Relaxed structures from a DFT study of HBr adsorbed on bare C54-TiSi2(001)

They can include metastable forms and reference structures, such as a clean host or a free molecule. Learned potentials proposed many of the starting structures, and made any amorphous part.

A slab (1 Br, 1 H, 64 Si and 32 Ti atoms), relaxed in rev-vdW-DF2 with the first 48 atoms held:
98
Lattice="12.6175 0 0 -1.7729 12.5619 0 0 0 23.1288" pbc="T T F"
Si 4.99 0.255 5.028
Ti 2.255 0.785 5.028
Si 12.138 1.314 5.028
Si 9.5 1.826 5.028
Ti 6.765 2.355 5.028
Si 4.03 2.885 5.028
Si 1.392 3.396 5.028
Ti 11.275 3.926 5.028
Si 8.541 4.455 5.028
Si 5.902 4.967 5.028
Ti 3.168 5.496 5.028
Si 0.432 6.026 5.028
Si 10.412 6.536 5.028
Ti 7.678 7.066 5.028
Si 4.942 7.595 5.028
Si 2.305 8.107 5.028
Ti -0.43 8.636 5.028
Si 9.453 9.166 5.028
Si 6.814 9.677 5.028
Ti 4.08 10.207 5.028
Si 1.344 10.736 5.028
Si -1.293 11.247 5.028
Ti 8.59 11.777 5.028
Si 5.855 12.306 5.028
Ti 0 0 7.167
Si 9.883 0.53 7.167
Si 7.244 1.041 7.167
Ti 4.51 1.571 7.167
Si 1.775 2.1 7.167
Si 11.755 2.611 7.167
Ti 9.02 3.141 7.167
Si 6.285 3.67 7.167
Si 3.647 4.181 7.167
Ti 0.912 4.71 7.167
Si 10.795 5.24 7.167
Si 8.157 5.751 7.167
Ti 5.422 6.281 7.167
Si 2.688 6.811 7.167
Si 0.049 7.322 7.167
Ti 9.932 7.852 7.167
Si 7.197 8.381 7.167
Si 4.559 8.892 7.167
Ti 1.825 9.421 7.167
Si -0.91 9.951 7.167
Si 9.069 10.462 7.167
Ti 6.334 10.992 7.167
Si 3.6 11.521 7.167
Si 0.961 12.032 7.167
Si 3.573 0.527 9.314
Si 8.13 2.062 9.319
Si 5.457 2.55 9.331
Si 9.938 4.201 9.299
Si 4.515 5.227 9.316
Si 1.839 5.752 9.307
Ti -0.888 6.296 9.294
Si 8.997 6.845 9.332
Si 6.337 7.35 9.314
Si 0.903 8.375 9.309
Si 10.87 8.863 9.334
Ti 8.138 9.413 9.288
Si 5.399 9.993 9.347
Si 2.751 10.474 9.31
Si 9.931 11.502 9.301
Ti 4.544 12.548 9.299
Si 0.909 1.073 9.353
Ti 10.828 1.564 9.407
Ti 2.726 3.14 9.364
Si -0.017 3.698 9.373
Ti 7.217 4.706 9.388
Ti 3.632 7.847 9.378
Ti 0.013 11 9.369
Si 7.293 11.976 9.371
Si 3.274 1.718 11.432
Si 10.318 3.077 11.408
Si 7.731 3.225 11.446
Ti 5.03 3.878 11.419
Si 2.173 4.576 11.425
Ti 9.443 5.529 11.444
Ti 1.402 7.067 11.443
Si 3.121 9.312 11.437
Si 0.541 9.546 11.437
Ti 10.434 10.207 11.436
Si 11.196 0.086 11.538
Ti 8.651 0.78 11.506
Si 5.902 1.206 11.52
Si -0.457 5.093 11.508
Si 6.733 6.217 11.459
Si 4.17 6.364 11.467
Si 11.262 7.55 11.495
Si 8.626 8.178 11.504
Ti 5.838 8.68 11.451
Si 7.758 10.579 11.523
Si 5.004 11.364 11.542
Ti 2.248 11.774 11.455
Si -0.525 12.448 11.463
Ti 0.451 2.409 11.61
H 10.174 0.628 12.743
Br 0.322 2.407 14.035

A slab (1 Br, 1 H, 64 Si and 32 Ti atoms), relaxed in vdW-DF2 with the first 48 atoms held:
98
Lattice="12.8861 0 0 -1.8106 12.8293 0 0 0 23.621" pbc="T T F"
Si 5.096 0.261 5.135
Ti 2.303 0.802 5.135
Si 12.396 1.342 5.135
Si 9.702 1.865 5.135
Ti 6.909 2.405 5.135
Si 4.116 2.946 5.135
Si 1.421 3.468 5.135
Ti 11.515 4.009 5.135
Si 8.722 4.55 5.135
Si 6.028 5.072 5.135
Ti 3.235 5.613 5.135
Si 0.442 6.154 5.135
Si 10.634 6.676 5.135
Ti 7.841 7.217 5.135
Si 5.048 7.757 5.135
Si 2.354 8.28 5.135
Ti -0.44 8.82 5.135
Si 9.654 9.361 5.135
Si 6.959 9.883 5.135
Ti 4.166 10.424 5.135
Si 1.373 10.964 5.135
Si -1.321 11.486 5.135
Ti 8.773 12.027 5.135
Si 5.979 12.568 5.135
Ti 0 0 7.319
Si 10.093 0.541 7.319
Si 7.399 1.063 7.319
Ti 4.606 1.604 7.319
Si 1.813 2.144 7.319
Si 12.005 2.666 7.319
Ti 9.212 3.207 7.319
Si 6.419 3.749 7.319
Si 3.725 4.27 7.319
Ti 0.931 4.811 7.319
Si 11.025 5.352 7.319
Si 8.331 5.873 7.319
Ti 5.538 6.415 7.319
Si 2.745 6.956 7.319
Si 0.05 7.478 7.319
Ti 10.144 8.019 7.319
Si 7.35 8.559 7.319
Si 4.656 9.081 7.319
Ti 1.864 9.622 7.319
Si -0.929 10.163 7.319
Si 9.262 10.685 7.319
Ti 6.469 11.226 7.319
Si 3.677 11.766 7.319
Si 0.982 12.288 7.319
Si 10.215 11.72 9.428
Si 3.623 0.625 9.479
Ti 11.009 1.613 9.537
Si 8.228 2.184 9.472
Si 5.541 2.606 9.498
Ti 2.723 3.247 9.508
Si -0.118 3.704 9.481
Si 10.203 4.257 9.535
Si 4.526 5.366 9.535
Si 1.925 5.903 9.488
Si 9.198 6.998 9.541
Si 6.58 7.438 9.493
Ti 3.721 8.01 9.549
Si 11.089 9.028 9.46
Si 5.67 10.122 9.482
Si 2.713 10.762 9.454
Ti 0.03 11.226 9.533
Si 0.856 1.07 9.575
Ti 7.349 4.815 9.555
Ti -0.846 6.375 9.588
Si 1.002 8.618 9.569
Ti 8.336 9.615 9.591
Si 7.292 12.319 9.553
Ti 4.62 12.808 9.595
Si 0.957 4.75 11.41
Si 4.123 10.311 11.362
Si 8.865 12.23 11.443
Ti 8.573 0.896 11.644
Si 3.127 1.779 11.599
Ti 5.093 4.005 11.583
Ti 9.619 5.573 11.646
Si -1.092 8.127 11.638
Ti 6.105 8.752 11.603
Ti 10.696 10.453 11.589
Ti 2.195 12.093 11.62
Si 5.649 1.477 11.743
Si 10.467 3.038 11.667
Si 7.919 3.366 11.659
Si 6.58 6.237 11.704
Si 4.092 6.493 11.737
Ti 1.442 7.253 11.676
Si -0.652 12.648 11.661
Si 9.237 8.152 11.839
Si 0.782 9.82 11.754
Ti 0.361 2.316 11.854
Si -0.815 5.954 12.544
Si 8.159 10.1 12.5
Si 4.733 12.31 12.586
H 9.955 0.211 12.69
Br 0.109 2.305 14.31

A slab (1 Br, 1 H, 64 Si and 32 Ti atoms), relaxed in optB88-vdW with the first 48 atoms held:
98
Lattice="12.6778 0 0 -1.7814 12.6219 0 0 0 23.2392" pbc="T T F"
Si 5.014 0.257 5.052
Ti 2.265 0.789 5.052
Si 12.195 1.321 5.052
Si 9.545 1.835 5.052
Ti 6.797 2.366 5.052
Si 4.05 2.899 5.052
Si 1.398 3.412 5.052
Ti 11.329 3.945 5.052
Si 8.581 4.476 5.052
Si 5.93 4.99 5.052
Ti 3.183 5.522 5.052
Si 0.434 6.054 5.052
Si 10.462 6.568 5.052
Ti 7.714 7.1 5.052
Si 4.966 7.632 5.052
Si 2.316 8.146 5.052
Ti -0.433 8.677 5.052
Si 9.498 9.21 5.052
Si 6.847 9.723 5.052
Ti 4.099 10.256 5.052
Si 1.351 10.787 5.052
Si -1.299 11.3 5.052
Ti 8.631 11.833 5.052
Si 5.883 12.365 5.052
Ti 0 0 7.201
Si 9.93 0.532 7.201
Si 7.279 1.046 7.201
Ti 4.532 1.578 7.201
Si 1.783 2.11 7.201
Si 11.811 2.623 7.201
Ti 9.063 3.156 7.201
Si 6.315 3.688 7.201
Si 3.665 4.201 7.201
Ti 0.916 4.733 7.201
Si 10.847 5.265 7.201
Si 8.196 5.779 7.201
Ti 5.448 6.311 7.201
Si 2.701 6.843 7.201
Si 0.049 7.357 7.201
Ti 9.98 7.889 7.201
Si 7.231 8.421 7.201
Si 4.581 8.934 7.201
Ti 1.834 9.466 7.201
Si -0.914 9.999 7.201
Si 9.113 10.512 7.201
Ti 6.364 11.045 7.201
Si 3.617 11.576 7.201
Si 0.966 12.089 7.201
Si 9.973 4.225 9.339
Si 1.839 5.783 9.344
Ti 11.774 6.335 9.326
Si 0.9 8.422 9.347
Ti 8.17 9.461 9.324
Si 2.754 10.53 9.348
Si 9.971 11.561 9.334
Ti 4.558 12.613 9.334
Si 3.579 0.54 9.352
Si 0.9 1.092 9.393
Si 8.166 2.075 9.357
Si 5.475 2.559 9.366
Ti 2.732 3.16 9.409
Si -0.03 3.729 9.419
Ti 7.242 4.736 9.441
Si 4.532 5.258 9.357
Si 9.031 6.889 9.37
Si 6.354 7.396 9.354
Ti 3.642 7.887 9.431
Si 10.914 8.906 9.374
Si 5.417 10.055 9.39
Ti 0.002 11.061 9.422
Si 7.322 12.027 9.42
Ti 10.87 1.58 9.454
Ti 5.057 3.89 11.444
Ti 8.68 0.784 11.544
Si 3.304 1.723 11.479
Si 10.346 3.11 11.457
Si 7.767 3.221 11.493
Si 2.148 4.607 11.468
Ti 9.47 5.565 11.476
Si 6.748 6.288 11.512
Si 4.183 6.362 11.523
Ti 1.4 7.102 11.473
Ti 5.845 8.738 11.484
Si 3.122 9.383 11.483
Si 0.552 9.576 11.486
Ti 10.483 10.262 11.465
Ti 2.233 11.833 11.486
Si -0.557 12.546 11.509
Si 11.225 0.063 11.583
Si 5.917 1.2 11.583
Si -0.49 5.161 11.567
Si 11.31 7.579 11.551
Si 8.674 8.222 11.562
Si 7.806 10.575 11.6
Si 4.989 11.472 11.62
Ti 0.433 2.433 11.654
H 10.204 0.601 12.779
Br 0.314 2.444 14.085

A slab (1 Br, 1 H, 64 Si and 32 Ti atoms), relaxed in RPBE with the first 48 atoms held:
98
Lattice="12.7079 0 0 -1.7856 12.6519 0 0 0 23.2944" pbc="T T F"
Si 5.026 0.257 5.064
Ti 2.271 0.791 5.064
Si 12.225 1.324 5.064
Si 9.568 1.839 5.064
Ti 6.813 2.372 5.064
Si 4.059 2.906 5.064
Si 1.402 3.42 5.064
Ti 11.355 3.954 5.064
Si 8.602 4.487 5.064
Si 5.944 5.002 5.064
Ti 3.19 5.535 5.064
Si 0.435 6.069 5.064
Si 10.486 6.583 5.064
Ti 7.733 7.117 5.064
Si 4.978 7.65 5.064
Si 2.321 8.165 5.064
Ti -0.433 8.698 5.064
Si 9.52 9.232 5.064
Si 6.863 9.746 5.064
Ti 4.109 10.28 5.064
Si 1.354 10.813 5.064
Si -1.302 11.327 5.064
Ti 8.651 11.861 5.064
Si 5.896 12.395 5.064
Ti 0 0 7.218
Si 9.954 0.534 7.218
Si 7.296 1.048 7.218
Ti 4.542 1.582 7.218
Si 1.788 2.115 7.218
Si 11.839 2.629 7.218
Ti 9.085 3.163 7.218
Si 6.33 3.697 7.218
Si 3.673 4.211 7.218
Ti 0.919 4.744 7.218
Si 10.872 5.278 7.218
Si 8.216 5.792 7.218
Ti 5.461 6.326 7.218
Si 2.707 6.86 7.218
Si 0.05 7.374 7.218
Ti 10.003 7.908 7.218
Si 7.249 8.441 7.218
Si 4.592 8.955 7.218
Ti 1.838 9.489 7.218
Si -0.917 10.023 7.218
Si 9.134 10.537 7.218
Ti 6.38 11.071 7.218
Si 3.626 11.604 7.218
Si 0.968 12.118 7.218
Si 3.588 0.533 9.378
Si 0.915 1.094 9.424
Si 8.182 2.078 9.385
Si 5.497 2.568 9.4
Ti 2.744 3.165 9.432
Si -0.026 3.725 9.449
Si 10.012 4.235 9.366
Si 4.541 5.265 9.384
Si 1.853 5.797 9.372
Ti 11.809 6.344 9.357
Si 9.052 6.898 9.404
Si 6.383 7.407 9.38
Ti 3.655 7.905 9.444
Si 0.902 8.437 9.373
Si 10.949 8.928 9.404
Ti 8.193 9.483 9.351
Si 5.429 10.068 9.418
Si 2.769 10.553 9.374
Ti 0.006 11.084 9.439
Si 9.995 11.585 9.368
Si 7.347 12.063 9.44
Ti 4.574 12.639 9.361
Ti 10.9 1.577 9.472
Ti 7.266 4.743 9.454
Si 3.306 1.72 11.505
Si 10.381 3.099 11.484
Si 7.783 3.242 11.519
Ti 5.062 3.904 11.501
Si 2.177 4.622 11.498
Ti 9.509 5.571 11.53
Si 6.776 6.272 11.532
Si 4.195 6.401 11.542
Ti 1.404 7.12 11.524
Ti 5.88 8.745 11.537
Si 3.14 9.392 11.509
Si 0.545 9.606 11.509
Ti 10.498 10.281 11.52
Ti 2.261 11.86 11.536
Si -0.545 12.555 11.538
Si 11.261 0.08 11.617
Ti 8.703 0.784 11.596
Si 5.938 1.218 11.593
Si -0.463 5.127 11.58
Si 11.334 7.606 11.57
Si 8.684 8.239 11.579
Si 7.805 10.662 11.597
Si 5.034 11.442 11.616
Ti 0.451 2.437 11.727
H 10.254 0.626 12.829
Br 0.384 2.448 14.185

A slab (64 Si and 32 Ti atoms), relaxed in vdW-DF2 with the first 48 atoms held:
96
Lattice="12.8861 0 0 -1.8106 12.8293 0 0 0 23.621" pbc="T T F"
Si 5.096 0.261 5.135
Ti 2.303 0.802 5.135
Si 12.396 1.342 5.135
Si 9.702 1.865 5.135
Ti 6.909 2.405 5.135
Si 4.116 2.946 5.135
Si 1.421 3.468 5.135
Ti 11.515 4.009 5.135
Si 8.722 4.55 5.135
Si 6.028 5.072 5.135
Ti 3.235 5.613 5.135
Si 0.442 6.154 5.135
Si 10.634 6.676 5.135
Ti 7.841 7.217 5.135
Si 5.048 7.757 5.135
Si 2.354 8.28 5.135
Ti -0.44 8.82 5.135
Si 9.654 9.361 5.135
Si 6.959 9.883 5.135
Ti 4.166 10.424 5.135
Si 1.373 10.964 5.135
Si -1.321 11.486 5.135
Ti 8.773 12.027 5.135
Si 5.979 12.568 5.135
Ti 0 0 7.319
Si 10.093 0.541 7.319
Si 7.399 1.063 7.319
Ti 4.606 1.604 7.319
Si 1.813 2.144 7.319
Si 12.005 2.666 7.319
Ti 9.212 3.207 7.319
Si 6.419 3.749 7.319
Si 3.725 4.27 7.319
Ti 0.931 4.811 7.319
Si 11.025 5.352 7.319
Si 8.331 5.873 7.319
Ti 5.538 6.415 7.319
Si 2.745 6.956 7.319
Si 0.05 7.478 7.319
Ti 10.144 8.019 7.319
Si 7.35 8.559 7.319
Si 4.656 9.081 7.319
Ti 1.864 9.622 7.319
Si -0.929 10.163 7.319
Si 9.262 10.685 7.319
Ti 6.469 11.226 7.319
Si 3.677 11.766 7.319
Si 0.982 12.288 7.319
Si 10.07 4.319 9.436
Si 2.722 10.733 9.435
Si 3.608 0.636 9.473
Si 0.903 1.016 9.546
Ti 11.031 1.616 9.521
Si 8.251 2.184 9.525
Si 5.623 2.598 9.519
Si 0.09 3.716 9.502
Si 4.719 5.3 9.461
Si 1.744 5.908 9.477
Si 9.145 7.051 9.473
Si 6.442 7.43 9.546
Ti 3.683 8.03 9.521
Si 0.903 8.599 9.526
Si 11.16 9.013 9.518
Si 5.628 10.13 9.502
Si 10.255 11.716 9.461
Si 7.284 12.323 9.477
Ti 2.763 3.248 9.583
Ti 7.399 4.802 9.587
Ti 11.967 6.39 9.576
Ti 8.301 9.662 9.583
Ti 0.051 11.216 9.587
Ti 4.619 12.804 9.576
Si 3.381 5.917 11.374
Si 8.921 12.337 11.377
Si 11.239 3.611 11.465
Si 3.889 10.022 11.468
Ti 8.512 0.736 11.633
Ti 0.627 2.434 11.634
Ti 5.127 3.951 11.625
Ti 9.593 5.684 11.564
Ti 1.164 7.148 11.633
Ti 6.165 8.849 11.634
Ti 10.663 10.367 11.624
Ti 2.244 12.096 11.563
Si 3.341 1.738 11.698
Si 8.558 3.314 11.741
Si 6.583 6.239 11.722
Si 8.879 8.155 11.699
Si 1.212 9.725 11.744
Si -0.761 12.655 11.72
Si 5.814 1.452 11.773
Si 11.352 7.868 11.772
Si 2.634 3.857 12.524
Si 12.064 5.725 12.515
Si 8.171 10.274 12.521
Si 4.717 12.137 12.511
